Relaxed structures: R-3m RbNdS2(10-11) on Pnma Sb2Se3(101)

4 cells of RbNdS2(10-11) on 2 of Sb2Se3(101), with [01-1-1] along [010]; the film is strained by +3.5% and −0.7% in the plane and −1.1% along its normal. The learned potential PET-MAD placed the film on the substrate, for up to three pairs of terminations. DFT then relaxed up to 6 Å on each side of the interface, with the rest of the substrate held and the rest of the film rigid, and the same atoms of each slab alone.

The interface (24 Nd, 24 Rb, 48 S, 48 Sb and 72 Se atoms), relaxed in r2SCAN+rVV10:
216
Lattice="-7.983 0 0 -3.9915 -16.7098 0 0 0 61.44" pbc="T T F"
Se -4.987 -1.795 6.771
Se -0.995 -1.795 6.771
Se -6.984 -4.919 8.029
Se -2.993 -4.919 8.029
Sb -6.981 -2.295 8.428
Sb -2.99 -2.295 8.428
Se -6.995 -8.426 8.467
Se -3.003 -8.426 8.467
Sb -8.991 -10.117 8.928
Sb -5 -10.117 8.928
Se -10.979 -12.593 9.892
Se -6.988 -12.593 9.892
Sb -8.98 -5.675 9.856
Sb -4.989 -5.675 9.856
Sb -8.988 -14.713 10.507
Sb -4.996 -14.713 10.507
Se -4.987 -3.3 10.866
Se -0.995 -3.3 10.866
Se -10.979 -16.526 11.231
Se -6.988 -16.526 11.231
Se -8.987 -9.746 11.525
Se -4.996 -9.746 11.525
Se -6.982 -6.314 12.04
Se -2.99 -6.314 12.04
Sb -6.996 -11.61 12.271
Sb -3.004 -11.61 12.271
Se -8.981 -13.74 12.902
Se -4.989 -13.74 12.902
Sb -6.985 -3.865 12.917
Sb -2.994 -3.865 12.917
Sb -10.977 -16.084 13.882
Sb -6.985 -16.084 13.882
Se -4.989 -1.162 14.045
Se -0.998 -1.162 14.045
Sb -8.981 -7.212 14.383
Sb -4.989 -7.212 14.383
Se -8.981 -4.567 14.759
Se -4.989 -4.567 14.759
Se -8.981 -10.399 14.954
Se -4.989 -10.399 14.954
Se -6.985 -7.321 16.175
Se -2.994 -7.321 16.175
Se -10.977 -13.154 16.369
Se -6.985 -13.154 16.369
Sb -6.985 -10.508 16.746
Sb -2.994 -10.508 16.746
Se -10.977 -16.558 17.084
Se -6.985 -16.558 17.084
Sb -4.989 -1.637 17.247
Sb -0.998 -1.637 17.247
Sb -8.981 -13.855 18.211
Sb -4.989 -13.855 18.211
Se -6.985 -3.981 18.227
Se -2.994 -3.981 18.227
Sb -8.981 -6.113 18.843
Sb -4.989 -6.113 18.843
Se -8.981 -11.417 19.119
Se -4.989 -11.417 19.119
Se -6.985 -7.933 19.6
Se -2.994 -7.933 19.6
Se -4.989 -1.18 19.88
Se -0.998 -1.18 19.88
Se -10.977 -14.406 20.361
Se -6.985 -14.406 20.361
Sb -6.985 -3 20.637
Sb -2.994 -3 20.637
Sb -6.985 -11.968 21.268
Sb -2.994 -11.968 21.268
Se -8.981 -5.132 21.253
Se -4.989 -5.132 21.253
Sb -6.985 -7.476 22.233
Sb -2.994 -7.476 22.233
Se -8.981 -9.264 22.396
Se -4.989 -9.264 22.396
Sb -8.981 -15.315 22.734
Sb -4.989 -15.315 22.734
Se -8.981 -12.669 23.111
Se -4.989 -12.669 23.111
Se -4.989 -1.792 23.305
Se -0.998 -1.792 23.305
Se -10.977 -15.424 24.526
Se -6.985 -15.424 24.526
Se -6.985 -4.546 24.72
Se -2.994 -4.546 24.72
Sb -6.985 -1.9 25.097
Sb -2.994 -1.9 25.097
Se -6.985 -7.951 25.435
Se -2.994 -7.951 25.435
Sb -8.981 -9.739 25.598
Sb -4.989 -9.739 25.598
Se -6.986 -12.032 26.602
Sb -8.981 -5.248 26.562
Sb -4.989 -5.248 26.562
Se -3.033 -12.18 26.73
Sb -9.014 -14.313 27.427
Sb -4.879 -14.313 27.434
Se -4.994 -2.79 27.394
Se -0.95 -2.791 27.576
Se -10.945 -16.042 28.192
Se -4.962 -9.242 28.229
Se -7.054 -16.131 28.324
Se -9.019 -9.223 28.271
Se -6.997 -5.854 28.61
Se -3.03 -5.795 28.626
Sb -7.014 -11.066 28.983
Sb -2.958 -10.985 29.034
Sb -2.869 -3.334 29.328
Se -8.975 -13.105 29.737
Se -5.046 -13.22 29.786
Sb -6.84 -3.676 30.002
Sb -5.031 -7.227 30.7
Sb -6.944 -15.453 30.831
Sb -10.914 -15.373 31.203
Se -1.077 -4.215 31.236
Se -0.974 -0.379 31.3
Sb -8.923 -7.087 31.501
Se -5.011 -0.509 31.547
Se -6.75 -8.949 31.832
Se -5.267 -4.815 31.921
Se -3.197 -8.373 32.117
Rb -4.409 -11.617 32.718
Rb -2.787 -2.436 33.15
S -10.8 -14.637 33.708
S -9.502 -10.697 33.81
S -8.723 -6.468 33.861
S -7.709 -2.217 34.042
Nd -7.58 -8.959 34.78
Nd -6.633 -4.598 34.752
Nd -5.805 -0.459 34.764
Nd -8.661 -13.006 34.887
S -7.56 -15.559 35.629
S -6.412 -11.437 35.668
S -5.549 -7.148 35.681
S -4.527 -2.936 35.71
Rb -3.581 -9.815 36.284
Rb -2.695 -5.76 36.349
Rb -4.676 -14.179 36.404
Rb -1.632 -1.541 36.54
S -8.704 -8.596 37.343
S -7.741 -4.398 37.343
S -9.731 -12.742 37.36
S -6.746 -0.173 37.378
Nd -8.574 -15.257 38.283
Nd -7.557 -11.044 38.31
Nd -6.597 -6.872 38.257
Nd -5.617 -2.708 38.298
S -6.444 -13.577 39.217
S -5.446 -9.4 39.217
S -4.448 -5.223 39.217
S -3.451 -1.045 39.217
Rb -4.597 -16.295 40.052
Rb -3.599 -12.118 40.052
Rb -2.601 -7.94 40.052
Rb -1.603 -3.763 40.052
S -9.731 -14.835 40.886
S -8.733 -10.657 40.886
S -7.735 -6.479 40.886
S -6.737 -2.302 40.886
Nd -7.564 -13.237 41.827
Nd -6.566 -9.06 41.827
Nd -5.568 -4.882 41.827
Nd -4.57 -0.705 41.827
S -6.392 -15.82 42.766
S -5.394 -11.642 42.766
S -4.397 -7.465 42.766
S -3.399 -3.288 42.766
Rb -3.547 -14.36 43.602
Rb -2.55 -10.183 43.602
Rb -1.552 -6.005 43.602
Rb -0.554 -1.828 43.602
S -8.681 -12.899 44.436
S -7.683 -8.722 44.436
S -6.685 -4.545 44.436
S -5.688 -0.367 44.436
Nd -7.512 -15.48 45.377
Nd -6.514 -11.302 45.377
Nd -5.516 -7.125 45.377
Nd -4.518 -2.947 45.377
S -5.343 -13.885 46.316
S -4.345 -9.707 46.316
S -3.347 -5.53 46.316
S -2.349 -1.353 46.316
Rb -11.479 -16.603 47.151
Rb -10.481 -12.425 47.151
Rb -9.483 -8.248 47.151
Rb -8.485 -4.07 47.151
S -8.629 -15.142 47.985
S -7.631 -10.964 47.985
S -6.633 -6.787 47.985
S -5.636 -2.61 47.985
Nd -6.487 -13.486 48.985
Nd -5.467 -9.304 48.97
Nd -4.491 -5.131 48.985
Nd -3.471 -0.949 48.97
S -5.252 -15.986 49.899
S -4.253 -11.831 49.876
S -3.256 -7.631 49.899
S -2.257 -3.476 49.876
Rb -9.33 -10.395 50.844
Rb -7.334 -2.04 50.844
Rb -10.349 -14.673 50.907
Rb -8.354 -6.318 50.907
S -7.512 -13.227 51.712
S -6.433 -9.028 51.657
S -5.516 -4.872 51.712
S -4.438 -0.673 51.657
Nd -6.138 -15.786 52.544
Nd -5.223 -11.556 52.472
Nd -4.142 -7.431 52.544
Nd -3.228 -3.201 52.472
S -4.302 -13.946 53.547
S -3.246 -9.886 53.493
S -2.306 -5.591 53.547
S -1.25 -1.531 53.493
Rb -9.57 -12.49 54.425
Rb -7.574 -4.136 54.425

The strained slab of R-3m RbNdS2(10-11) alone (24 Nd, 24 Rb and 48 S atoms), relaxed in r2SCAN+rVV10:
96
Lattice="-7.983 0 0 -3.9915 -16.7098 0 0 0 35.84" pbc="T T F"
Rb -4.389 -11.992 7.161
Rb -2.393 -3.636 7.161
S -10.707 -14.598 8.131
S -9.669 -10.532 8.094
S -8.712 -6.243 8.131
S -7.673 -2.177 8.094
Nd -7.872 -8.681 9.142
Nd -5.876 -0.326 9.142
Nd -8.795 -12.914 9.207
Nd -6.799 -4.559 9.207
S -6.507 -11.247 9.904
S -4.511 -2.893 9.904
S -7.59 -15.444 9.973
S -5.595 -7.088 9.973
Rb -4.7 -14.066 10.723
Rb -3.685 -9.769 10.657
Rb -2.705 -5.714 10.723
Rb -1.688 -1.419 10.658
S -9.75 -12.643 11.736
S -8.76 -8.489 11.711
S -7.754 -4.288 11.736
S -6.764 -0.134 11.711
Nd -8.568 -15.162 12.608
Nd -7.55 -10.979 12.598
Nd -6.572 -6.807 12.608
Nd -5.554 -2.624 12.598
S -6.427 -13.498 13.539
S -5.429 -9.32 13.539
S -4.431 -5.143 13.539
S -3.434 -0.965 13.539
Rb -4.58 -16.215 14.374
Rb -3.582 -12.038 14.374
Rb -2.584 -7.86 14.374
Rb -1.587 -3.683 14.374
S -9.714 -14.755 15.208
S -8.716 -10.577 15.208
S -7.718 -6.4 15.208
S -6.72 -2.222 15.208
Nd -7.547 -13.157 16.149
Nd -6.549 -8.98 16.149
Nd -5.551 -4.802 16.149
Nd -4.553 -0.625 16.149
S -6.375 -15.74 17.089
S -5.377 -11.562 17.089
S -4.38 -7.385 17.089
S -3.382 -3.208 17.089
Rb -3.53 -14.28 17.924
Rb -2.533 -10.103 17.924
Rb -1.535 -5.925 17.924
Rb -0.537 -1.748 17.924
S -8.664 -12.82 18.758
S -7.666 -8.642 18.758
S -6.668 -4.465 18.758
S -5.67 -0.287 18.758
Nd -7.495 -15.4 19.699
Nd -6.497 -11.222 19.699
Nd -5.499 -7.045 19.699
Nd -4.501 -2.867 19.699
S -5.326 -13.805 20.638
S -4.328 -9.627 20.638
S -3.33 -5.45 20.638
S -2.332 -1.273 20.638
Rb -11.461 -16.523 21.474
Rb -10.464 -12.345 21.474
Rb -9.466 -8.168 21.474
Rb -8.468 -3.99 21.474
S -8.612 -15.062 22.308
S -7.614 -10.885 22.308
S -6.616 -6.707 22.308
S -5.619 -2.53 22.308
Nd -6.47 -13.406 23.307
Nd -5.45 -9.224 23.292
Nd -4.474 -5.051 23.307
Nd -3.454 -0.869 23.292
S -5.235 -15.906 24.222
S -4.236 -11.751 24.198
S -3.239 -7.551 24.222
S -2.24 -3.396 24.198
Rb -10.332 -14.593 25.23
Rb -9.313 -10.315 25.167
Rb -8.336 -6.238 25.23
Rb -7.317 -1.96 25.167
S -7.495 -13.147 26.034
S -6.416 -8.948 25.98
S -5.499 -4.792 26.034
S -4.42 -0.593 25.98
Nd -5.206 -11.476 26.794
Nd -3.211 -3.121 26.794
Nd -6.121 -15.706 26.866
Nd -4.125 -7.351 26.866
S -3.229 -9.806 27.815
S -1.233 -1.451 27.815
S -4.285 -13.866 27.87
S -2.289 -5.511 27.87
Rb -9.553 -12.41 28.747
Rb -7.557 -4.056 28.747
